Relaxed structures from a DFT study of S substituting for Al at the Σ3 (112)[1-10] symmetric tilt grain boundary in L12 Al3Sc

They can include metastable forms and reference structures, such as a clean host or a free molecule. Learned potentials proposed many of the starting structures, and made any amorphous part.

A periodic cell (Al179SSc60), relaxed in r2SCAN with the first 40 atoms held:
240
Lattice="11.5587 7.0782 0 -11.5587 7.0782 0 0 0 25.6101" pbc="T T T"
Sc 0 2.244 0.125
Sc 0 9.322 0.125
Al -7.167 4.613 0.354
Al -4.392 4.613 0.354
Al 4.392 4.613 0.354
Al 7.167 4.613 0.354
Al -1.486 4.699 0.416
Al 1.485 4.699 0.416
Al -1.486 11.777 0.416
Al 1.485 11.777 0.416
Sc -2.957 2.21 0.86
Sc 2.957 2.21 0.86
Al -5.78 9.195 0.866
Al 5.779 9.195 0.866
Sc -2.957 9.288 0.86
Sc 2.957 9.288 0.86
Al -10.169 7.025 1.826
Al -1.39 7.025 1.826
Al 1.39 7.025 1.826
Al 10.169 7.025 1.826
Al -7.186 6.944 1.862
Al -4.374 6.944 1.862
Al 4.373 6.943 1.862
Al 7.185 6.943 1.862
Al -5.78 4.835 23.697
Sc -2.883 4.805 23.654
Sc 2.883 4.805 23.654
Al 5.779 4.835 23.697
Sc -2.883 11.883 23.654
Sc 2.883 11.883 23.654
Al 0 4.733 23.753
Al 0 11.811 23.753
Al -9.997 7.127 24.718
Al -1.562 7.127 24.718
Al 1.562 7.127 24.718
Al 9.997 7.127 24.718
Al -7.208 7.172 24.718
Al -4.351 7.172 24.718
Al 4.351 7.172 24.718
Al 7.208 7.172 24.718
Al -2.901 4.569 2.743
Al 2.901 4.571 2.742
Al 2.901 11.649 2.744
Al -2.901 11.652 2.747
Sc -5.78 4.562 2.777
Sc 0 4.612 2.775
Sc 5.78 4.563 2.779
Sc -0.001 11.693 2.78
Al -1.425 2.216 3.408
Al 1.421 2.217 3.409
Al -1.426 9.3 3.409
Al 1.421 9.299 3.409
Al -7.222 9.277 3.47
Al -4.337 9.281 3.472
Al 4.335 9.278 3.47
Al 7.222 9.277 3.471
Al -0.002 6.985 4.338
Sc -8.676 6.962 4.356
Al -5.78 6.963 4.354
Sc -2.884 6.967 4.353
Sc 2.885 6.964 4.353
Al 5.779 6.961 4.355
Sc 8.671 6.965 4.366
Al -0.002 14.057 4.353
Al -7.224 4.609 5.229
Al -4.333 4.613 5.223
Al -1.445 4.619 5.215
Al 1.442 4.614 5.211
Al 4.334 4.612 5.226
Al 7.224 4.614 5.235
Al -1.449 11.7 5.226
Al 1.444 11.696 5.223
Sc -0.004 2.25 5.978
Al 2.88 2.247 5.984
Al -2.883 2.251 5.988
Sc -5.782 9.32 6
Al -2.885 9.334 5.987
Sc -0.002 9.336 5.976
Al 2.883 9.326 5.991
Sc 5.782 9.313 5.994
Al 1.417 6.958 6.834
Al 4.34 6.947 6.859
Al 7.209 6.946 6.888
Al -10.118 6.956 6.87
Al -7.232 6.952 6.855
Al -4.33 6.957 6.85
Al -1.444 6.969 6.855
Al 10.116 6.96 6.877
Al -5.775 4.59 7.749
Sc -2.888 4.611 7.745
Al -0.005 4.608 7.738
Sc 2.885 4.594 7.735
Al 5.77 4.614 7.771
Sc -2.898 11.688 7.777
Al 0.001 11.688 7.751
Sc 2.895 11.683 7.764
Al -1.433 2.235 8.479
Al 1.431 2.236 8.479
Al -7.236 9.292 8.467
Al -4.339 9.306 8.471
Al -1.436 9.325 8.477
Al 1.431 9.328 8.486
Al 4.338 9.304 8.458
Al 7.239 9.292 8.466
Al 2.817 6.947 9.233
Sc -5.777 6.957 9.325
Al -8.65 6.95 9.384
Al -2.904 6.961 9.363
Sc -0.02 6.978 9.388
Sc 5.715 6.98 9.432
Al 8.648 6.953 9.392
Sc 0.011 14.04 9.403
Al -1.49 4.683 10.348
Al 1.467 4.675 10.343
Al 4.335 4.631 10.415
Al -4.347 4.678 10.427
Al 1.522 11.736 10.397
Al -1.5 11.771 10.392
Al -7.213 4.68 10.477
Al 7.168 4.671 10.534
Sc 2.957 9.246 10.845
Sc -2.891 9.346 10.846
Sc -2.877 2.268 10.854
Al 0.003 2.329 10.946
Sc 2.885 2.277 10.85
Al -5.78 9.306 10.9
Al 0.013 9.419 10.943
Al 5.826 9.483 10.863
S 4.016 6.832 11.623
Al -9.983 7.018 11.916
Al -7.205 6.989 11.915
Al -4.356 6.965 11.91
Al -1.577 7.014 11.904
Al 1.465 7.025 11.887
Al 10.056 7.026 11.914
Al 7.347 6.972 11.954
Sc -0.004 4.816 12.917
Sc 0.013 11.894 12.934
Al -1.472 2.363 13.226
Al 1.497 2.379 13.226
Al -1.47 9.433 13.209
Al 1.529 9.449 13.208
Al -4.387 9.531 13.162
Al 7.165 9.453 13.18
Al -7.155 9.559 13.161
Al 4.434 9.621 13.159
Sc 2.993 4.929 13.539
Sc -2.975 4.832 13.656
Al -5.792 4.962 13.69
Sc -2.934 11.924 13.673
Sc 2.953 11.961 13.681
Al 5.815 4.914 13.792
Al -10.162 7.135 14.637
Al -1.362 7.108 14.614
Al 1.431 7.145 14.608
Al 10.177 7.119 14.638
Al -7.181 7.215 14.669
Al -4.365 7.198 14.663
Al 4.406 7.209 14.686
Al 7.194 7.181 14.688
Al 2.909 2.517 15.539
Al -2.88 9.568 15.547
Al -2.898 2.493 15.559
Sc 0.004 2.455 15.588
Sc 0.022 9.536 15.571
Sc -5.765 9.574 15.599
Al 2.911 9.583 15.553
Sc 5.782 9.574 15.593
Al -1.42 4.847 16.204
Al 1.431 4.869 16.173
Al -1.412 11.926 16.223
Al 1.434 11.935 16.227
Al -7.222 4.871 16.289
Al -4.335 4.866 16.275
Al 4.328 4.87 16.28
Al 7.239 4.856 16.295
Al 0.01 7.172 17.149
Al 0.007 0.094 17.162
Sc -8.668 7.194 17.169
Al -5.773 7.19 17.164
Sc -2.873 7.18 17.154
Sc 2.89 7.192 17.178
Al 5.778 7.185 17.173
Sc 8.681 7.183 17.175
Al -1.441 2.454 18.031
Al 1.45 2.457 18.027
Al -7.222 9.547 18.035
Al -4.321 9.54 18.036
Al -1.437 9.532 18.022
Al 1.449 9.534 18.029
Al 4.336 9.546 18.041
Al 7.229 9.54 18.042
Sc -5.774 4.841 18.807
Al -2.876 4.82 18.792
Sc 0.007 4.82 18.77
Al 2.886 4.825 18.793
Sc 5.786 4.835 18.821
Al -2.875 11.899 18.803
Sc 0.004 11.899 18.786
Al 2.886 11.905 18.797
Al -10.116 7.191 19.679
Al -7.228 7.202 19.67
Al -4.319 7.199 19.665
Al -1.433 7.19 19.669
Al 1.444 7.188 19.675
Al 4.332 7.202 19.669
Al 7.236 7.201 19.673
Al 10.124 7.191 19.68
Sc -2.89 2.47 20.573
Al 0.003 2.462 20.555
Sc 2.896 2.47 20.568
Sc -2.89 9.547 20.569
Al 0.003 9.537 20.553
Sc 2.895 9.548 20.575
Al -5.775 9.565 20.561
Al 5.783 9.567 20.561
Al -1.43 4.835 21.282
Al 1.431 4.835 21.283
Al -7.226 4.86 21.28
Al -4.326 4.86 21.277
Al 4.331 4.859 21.281
Al 7.231 4.856 21.282
Al -1.429 11.912 21.287
Al 1.433 11.914 21.286
Sc -5.775 7.207 22.143
Sc 5.781 7.208 22.142
Sc 0.003 0.098 22.215
Al -8.654 7.204 22.191
Al -2.899 7.203 22.189
Sc 0.002 7.176 22.21
Al 2.904 7.203 22.193
Al 8.657 7.204 22.191
Al -1.494 2.384 23.181
Al 1.495 2.384 23.18
Al -1.493 9.462 23.179
Al 1.494 9.461 23.181
Al -7.198 9.495 23.288
Al -4.359 9.496 23.285
Al 4.36 9.495 23.291
Al 7.199 9.495 23.294

A periodic cell (Al179SSc60), relaxed in r2SCAN with the first 40 atoms held:
240
Lattice="11.5587 7.0782 0 -11.5587 7.0782 0 0 0 25.6101" pbc="T T T"
Sc 0 2.244 0.125
Sc 0 9.322 0.125
Al -7.167 4.613 0.354
Al -4.392 4.613 0.354
Al 4.392 4.613 0.354
Al 7.167 4.613 0.354
Al -1.486 4.699 0.416
Al 1.485 4.699 0.416
Al -1.486 11.777 0.416
Al 1.485 11.777 0.416
Sc -2.957 2.21 0.86
Sc 2.957 2.21 0.86
Al -5.78 9.195 0.866
Al 5.779 9.195 0.866
Sc -2.957 9.288 0.86
Sc 2.957 9.288 0.86
Al -10.169 7.025 1.826
Al -1.39 7.025 1.826
Al 1.39 7.025 1.826
Al 10.169 7.025 1.826
Al -7.186 6.944 1.862
Al -4.374 6.944 1.862
Al 4.373 6.943 1.862
Al 7.185 6.943 1.862
Al -5.78 4.835 23.697
Sc -2.883 4.805 23.654
Sc 2.883 4.805 23.654
Al 5.779 4.835 23.697
Sc -2.883 11.883 23.654
Sc 2.883 11.883 23.654
Al 0 4.733 23.753
Al 0 11.811 23.753
Al -9.997 7.127 24.718
Al -1.562 7.127 24.718
Al 1.562 7.127 24.718
Al 9.997 7.127 24.718
Al -7.208 7.172 24.718
Al -4.351 7.172 24.718
Al 4.351 7.172 24.718
Al 7.208 7.172 24.718
Al -2.898 4.567 2.745
Al 2.899 4.572 2.739
Al -2.899 11.647 2.743
Al 2.903 11.644 2.744
Sc -5.777 4.556 2.777
Sc 0.002 4.616 2.78
Sc 5.78 4.559 2.769
Sc 0 11.691 2.781
Al -1.422 2.217 3.411
Al 1.424 2.218 3.411
Al -1.421 9.294 3.412
Al 1.426 9.298 3.415
Al -7.224 9.275 3.464
Al -4.333 9.275 3.468
Al 4.337 9.273 3.473
Al 7.228 9.274 3.477
Al -5.776 6.95 4.349
Sc -8.672 6.957 4.351
Sc -2.879 6.959 4.356
Al 0.003 6.981 4.353
Sc 2.885 6.964 4.356
Al 5.78 6.95 4.357
Sc 8.679 6.96 4.357
Al 0.004 14.057 4.351
Al -7.22 4.599 5.231
Al -4.324 4.598 5.226
Al -1.443 4.619 5.226
Al 1.447 4.621 5.225
Al 4.328 4.604 5.213
Al 7.235 4.595 5.211
Al -1.446 11.697 5.237
Al 1.452 11.691 5.222
Al -2.876 2.243 5.997
Al 2.878 2.245 5.98
Sc 0.002 2.255 5.975
Sc -5.788 9.294 5.976
Al -2.88 9.327 5.981
Sc 0.004 9.332 5.984
Al 2.89 9.323 5.994
Sc 5.788 9.302 6.001
Al -7.233 6.939 6.854
Al -4.322 6.941 6.854
Al 4.335 6.942 6.864
Al 7.239 6.938 6.855
Al -10.108 6.96 6.858
Al -1.444 6.971 6.878
Al 1.445 6.963 6.874
Al 10.137 6.959 6.859
Al 5.747 4.56 7.635
Al 0.011 11.701 7.738
Al -5.77 4.573 7.75
Sc -2.89 4.613 7.777
Al 0.005 4.626 7.751
Sc 2.899 4.603 7.772
Sc -2.924 11.691 7.814
Sc 2.907 11.673 7.766
Al -4.345 9.235 8.409
Al 1.441 2.246 8.466
Al -1.411 2.263 8.478
Al -7.224 9.291 8.472
Al -1.44 9.331 8.483
Al 1.434 9.323 8.489
Al 4.353 9.261 8.48
Al 7.229 9.281 8.476
Sc -5.78 6.928 9.326
Al 8.762 7.024 9.348
Sc 5.85 6.829 9.35
Al -8.64 6.947 9.376
Al 2.923 6.948 9.384
Al -2.907 6.99 9.408
Sc -0.001 6.99 9.41
Sc 0.044 14.076 9.39
S 7.542 4.9 10.344
Al -1.314 11.826 10.338
Al -1.51 4.716 10.394
Al 1.468 4.692 10.369
Al 1.545 11.777 10.389
Al -7.175 4.644 10.487
Al 4.26 4.648 10.524
Al -4.354 4.661 10.511
Sc 2.868 2.267 10.848
Sc -2.961 9.553 10.818
Sc -2.877 2.261 10.852
Al -5.823 9.248 10.916
Sc 2.902 9.336 10.851
Al 5.798 9.27 10.89
Al -0.004 2.353 10.955
Al -0.01 9.422 10.959
Al 4.402 6.947 11.921
Al -9.995 7.038 11.922
Al -7.206 6.99 11.917
Al -4.337 7.004 11.912
Al 1.594 7.025 11.913
Al 7.268 6.952 11.929
Al 10.042 7.041 11.921
Al -1.586 7.085 11.903
Sc -0.009 4.859 12.931
Sc 0.01 11.911 12.925
Al -1.484 2.39 13.227
Al 1.477 2.39 13.228
Al -4.42 9.549 13.182
Al -1.518 9.486 13.206
Al 1.493 9.457 13.217
Al 4.409 9.536 13.154
Al -7.185 9.57 13.168
Al 7.177 9.557 13.161
Sc -2.958 4.888 13.664
Sc 2.943 4.874 13.684
Al -5.772 4.963 13.665
Al 5.777 4.961 13.706
Sc 2.967 11.949 13.655
Sc -2.946 11.955 13.715
Al -10.169 7.136 14.636
Al 1.384 7.14 14.635
Al 10.179 7.145 14.645
Al -1.396 7.152 14.623
Al -7.19 7.218 14.673
Al -4.376 7.226 14.665
Al 4.373 7.214 14.678
Al 7.188 7.22 14.679
Al 2.903 9.59 15.548
Al -2.899 2.522 15.556
Sc -0.002 2.473 15.592
Al 2.891 2.511 15.561
Sc -5.795 9.595 15.602
Al -2.909 9.587 15.559
Sc -0.005 9.552 15.575
Sc 5.785 9.595 15.585
Al -1.424 4.872 16.214
Al 1.416 4.869 16.223
Al -1.419 11.942 16.234
Al 1.427 11.941 16.217
Al -7.223 4.88 16.276
Al -4.333 4.884 16.28
Al 4.326 4.88 16.297
Al 7.216 4.88 16.293
Al 0.001 0.103 17.161
Sc -8.674 7.194 17.171
Al -5.78 7.2 17.168
Sc -2.886 7.199 17.166
Al -0.003 7.187 17.158
Sc 2.883 7.197 17.166
Al 5.779 7.203 17.172
Sc 8.676 7.197 17.165
Al -1.447 2.467 18.033
Al 1.441 2.462 18.036
Al -7.231 9.549 18.044
Al -1.443 9.542 18.03
Al 1.444 9.543 18.027
Al -4.336 9.551 18.043
Al 4.333 9.551 18.036
Al 7.225 9.553 18.038
Sc -5.78 4.848 18.806
Al -2.883 4.832 18.797
Sc -0.003 4.831 18.785
Al 2.878 4.833 18.799
Sc 5.776 4.846 18.813
Al -2.881 11.908 18.8
Sc 0.002 11.905 18.788
Al 2.881 11.908 18.796
Al -10.119 7.195 19.68
Al -7.231 7.208 19.671
Al -4.328 7.209 19.67
Al -1.441 7.198 19.677
Al 1.438 7.197 19.677
Al 4.326 7.21 19.669
Al 7.231 7.209 19.669
Al 10.12 7.197 19.678
Sc -2.894 2.475 20.574
Al -0.001 2.466 20.559
Sc 2.891 2.474 20.575
Al -0.001 9.544 20.557
Al -5.78 9.57 20.563
Sc -2.894 9.552 20.574
Sc 2.893 9.553 20.572
Al 5.778 9.572 20.56
Al -1.434 4.84 21.285
Al 1.43 4.841 21.285
Al -7.229 4.863 21.279
Al -4.329 4.865 21.277
Al 4.328 4.865 21.28
Al 7.23 4.864 21.279
Al -1.432 11.916 21.287
Al 1.431 11.917 21.286
Sc -5.779 7.211 22.145
Sc 5.779 7.211 22.143
Sc 0 0.101 22.214
Al -8.656 7.205 22.193
Al -2.903 7.206 22.191
Sc 0 7.18 22.213
Al 2.903 7.207 22.194
Al 8.655 7.206 22.192
Al -1.494 2.386 23.181
Al 1.493 2.385 23.183
Al -1.494 9.464 23.181
Al 1.494 9.464 23.183
Al -7.202 9.495 23.296
Al -4.36 9.498 23.292
Al 4.358 9.496 23.293
Al 7.199 9.497 23.291

A periodic cell (Al179SSc60), relaxed in r2SCAN with the first 40 atoms held:
240
Lattice="11.5587 7.0782 0 -11.5587 7.0782 0 0 0 25.6101" pbc="T T T"
Sc 0 2.244 0.125
Sc 0 9.322 0.125
Al -7.167 4.613 0.354
Al -4.392 4.613 0.354
Al 4.392 4.613 0.354
Al 7.167 4.613 0.354
Al -1.486 4.699 0.416
Al 1.485 4.699 0.416
Al -1.486 11.777 0.416
Al 1.485 11.777 0.416
Sc -2.957 2.21 0.86
Sc 2.957 2.21 0.86
Al -5.78 9.195 0.866
Al 5.779 9.195 0.866
Sc -2.957 9.288 0.86
Sc 2.957 9.288 0.86
Al -10.169 7.025 1.826
Al -1.39 7.025 1.826
Al 1.39 7.025 1.826
Al 10.169 7.025 1.826
Al -7.186 6.944 1.862
Al -4.374 6.944 1.862
Al 4.373 6.943 1.862
Al 7.185 6.943 1.862
Al -5.78 4.835 23.697
Sc -2.883 4.805 23.654
Sc 2.883 4.805 23.654
Al 5.779 4.835 23.697
Sc -2.883 11.883 23.654
Sc 2.883 11.883 23.654
Al 0 4.733 23.753
Al 0 11.811 23.753
Al -9.997 7.127 24.718
Al -1.562 7.127 24.718
Al 1.562 7.127 24.718
Al 9.997 7.127 24.718
Al -7.208 7.172 24.718
Al -4.351 7.172 24.718
Al 4.351 7.172 24.718
Al 7.208 7.172 24.718
Al -2.902 4.569 2.745
Al 2.9 4.566 2.74
Al -2.9 11.642 2.746
Al 2.901 11.642 2.745
Sc -5.78 4.559 2.778
Sc -0.002 4.612 2.779
Sc 5.78 4.557 2.776
Sc 0 11.689 2.78
Al -1.427 2.215 3.41
Al 1.419 2.213 3.407
Al -1.424 9.292 3.415
Al 1.422 9.294 3.416
Al -7.222 9.269 3.468
Al -4.334 9.273 3.473
Al 4.334 9.274 3.473
Al 7.223 9.276 3.474
Al 5.782 6.957 4.347
Sc -8.678 6.953 4.356
Al -5.781 6.951 4.357
Sc -2.885 6.959 4.363
Al -0.002 6.977 4.352
Sc 2.883 6.958 4.351
Sc 8.674 6.958 4.358
Al -0.002 14.05 4.353
Al -7.229 4.598 5.233
Al -4.333 4.602 5.231
Al -1.447 4.615 5.226
Al 1.441 4.611 5.211
Al 4.338 4.599 5.215
Al 7.228 4.6 5.225
Al -1.445 11.69 5.227
Al 1.442 11.684 5.23
Al -2.884 2.244 5.99
Sc -0.005 2.245 5.971
Al 2.878 2.233 5.978
Sc -5.78 9.3 5.998
Al -2.882 9.32 5.992
Sc -0.002 9.324 5.984
Al 2.879 9.314 5.999
Sc 5.776 9.306 6.001
Al 4.34 6.937 6.838
Al -10.123 6.943 6.869
Al -7.238 6.928 6.862
Al -4.331 6.938 6.865
Al 1.423 6.946 6.861
Al 7.227 6.942 6.859
Al -1.428 6.953 6.893
Al 10.119 6.955 6.869
Al -0.002 4.62 7.743
Sc 2.895 4.572 7.709
Al 5.782 4.572 7.747
Al -5.787 4.57 7.756
Sc -2.897 4.598 7.773
Sc -2.894 11.677 7.769
Al -0.005 11.674 7.766
Sc 2.887 11.66 7.783
Al -1.427 2.237 8.473
Al 1.434 2.216 8.462
Al -7.232 9.273 8.463
Al -4.337 9.279 8.47
Al -1.439 9.298 8.481
Al 1.423 9.293 8.492
Al 4.326 9.286 8.496
Al 7.223 9.286 8.476
Al 2.953 6.9 9.23
Sc -5.801 6.922 9.337
Al -8.666 6.926 9.392
Sc 5.772 6.931 9.35
Al -2.912 6.952 9.374
Al 8.658 6.957 9.377
Sc 0.001 14.045 9.403
Sc 0.047 6.977 9.521
Al 1.502 4.602 10.239
Al 4.369 4.613 10.418
Al -1.484 4.694 10.372
Al -1.504 11.784 10.386
Al 1.524 11.751 10.435
Al -7.232 4.595 10.543
Al -4.375 4.647 10.492
Al 7.197 4.656 10.492
Sc -2.875 2.274 10.843
Sc 2.884 2.251 10.839
Sc -2.902 9.343 10.844
Al 0.004 2.334 10.939
Sc 2.817 9.159 10.878
Al -5.789 9.305 10.889
Al 5.768 9.293 10.902
Al -0.043 9.529 10.927
S 1.72 6.684 11.859
Al 4.456 6.894 11.942
Al -10.02 7.041 11.921
Al -7.241 6.963 11.917
Al -4.429 6.964 11.919
Al -1.768 7.008 11.948
Al 7.26 6.991 11.913
Al 10.011 7.048 11.915
Sc 0.057 4.947 12.844
Sc -0.021 11.949 12.965
Al 7.161 9.55 13.15
Al -1.455 2.432 13.209
Al 1.48 2.435 13.215
Al -1.477 9.43 13.216
Al -7.177 9.538 13.161
Al 1.438 9.501 13.227
Al 4.36 9.512 13.156
Al -4.397 9.552 13.154
Sc -2.961 4.871 13.681
Sc 2.979 4.899 13.651
Al -5.792 4.96 13.666
Al 5.788 4.955 13.706
Sc -2.954 11.952 13.667
Sc 2.945 11.955 13.672
Al -1.352 7.123 14.638
Al -10.171 7.159 14.636
Al 10.171 7.157 14.629
Al -7.188 7.219 14.668
Al -4.373 7.217 14.669
Al 1.418 7.19 14.681
Al 4.366 7.233 14.676
Al 7.181 7.224 14.663
Al -2.9 2.517 15.539
Al 2.897 2.524 15.546
Al -2.896 9.595 15.547
Sc 0 2.489 15.586
Sc 0.004 9.548 15.587
Sc -5.777 9.602 15.582
Al 2.901 9.6 15.556
Sc 5.774 9.608 15.578
Al -1.433 4.862 16.238
Al 1.431 4.885 16.2
Al -1.417 11.954 16.209
Al 1.423 11.951 16.22
Al -7.228 4.889 16.283
Al -4.341 4.889 16.281
Al 4.343 4.892 16.281
Al 7.231 4.886 16.282
Al 0 0.114 17.156
Sc -8.676 7.206 17.168
Al -5.778 7.206 17.161
Sc -2.876 7.203 17.158
Al 0.014 7.192 17.175
Sc 2.895 7.207 17.19
Al 5.786 7.21 17.166
Sc 8.676 7.207 17.161
Al -1.444 2.47 18.03
Al 1.447 2.47 18.03
Al -1.443 9.549 18.031
Al -7.224 9.557 18.034
Al -4.329 9.557 18.034
Al 1.449 9.553 18.038
Al 4.335 9.562 18.038
Al 7.229 9.562 18.032
Al -2.879 4.837 18.795
Sc 0.007 4.831 18.785
Al 2.887 4.835 18.797
Sc -5.779 4.855 18.808
Sc 5.784 4.852 18.807
Al -2.88 11.914 18.793
Sc 0.001 11.915 18.782
Al 2.883 11.919 18.797
Al -10.119 7.201 19.677
Al -7.23 7.214 19.667
Al -4.324 7.214 19.665
Al -1.439 7.202 19.677
Al 1.443 7.202 19.682
Al 4.333 7.214 19.674
Al 7.234 7.216 19.666
Al 10.12 7.202 19.676
Sc -2.892 2.479 20.572
Al 0.002 2.47 20.556
Sc 2.896 2.478 20.572
Al -5.777 9.574 20.559
Sc -2.892 9.557 20.571
Al 0.001 9.551 20.558
Sc 2.897 9.558 20.578
Al 5.782 9.575 20.561
Al -1.431 4.842 21.284
Al 1.434 4.843 21.285
Al -7.228 4.869 21.279
Al -4.327 4.868 21.277
Al 4.332 4.866 21.28
Al 7.232 4.867 21.277
Al -1.431 11.921 21.284
Al 1.432 11.923 21.285
Sc -5.777 7.213 22.142
Sc 5.782 7.213 22.144
Sc 0 0.104 22.213
Al -8.655 7.208 22.192
Al -2.902 7.208 22.191
Sc 0.002 7.181 22.211
Al 2.905 7.207 22.196
Al 8.657 7.208 22.19
Al -1.494 2.386 23.181
Al 1.494 2.385 23.182
Al -1.494 9.464 23.182
Al 1.495 9.464 23.183
Al -7.198 9.497 23.29
Al -4.359 9.498 23.287
Al 4.36 9.497 23.295
Al 7.2 9.497 23.294
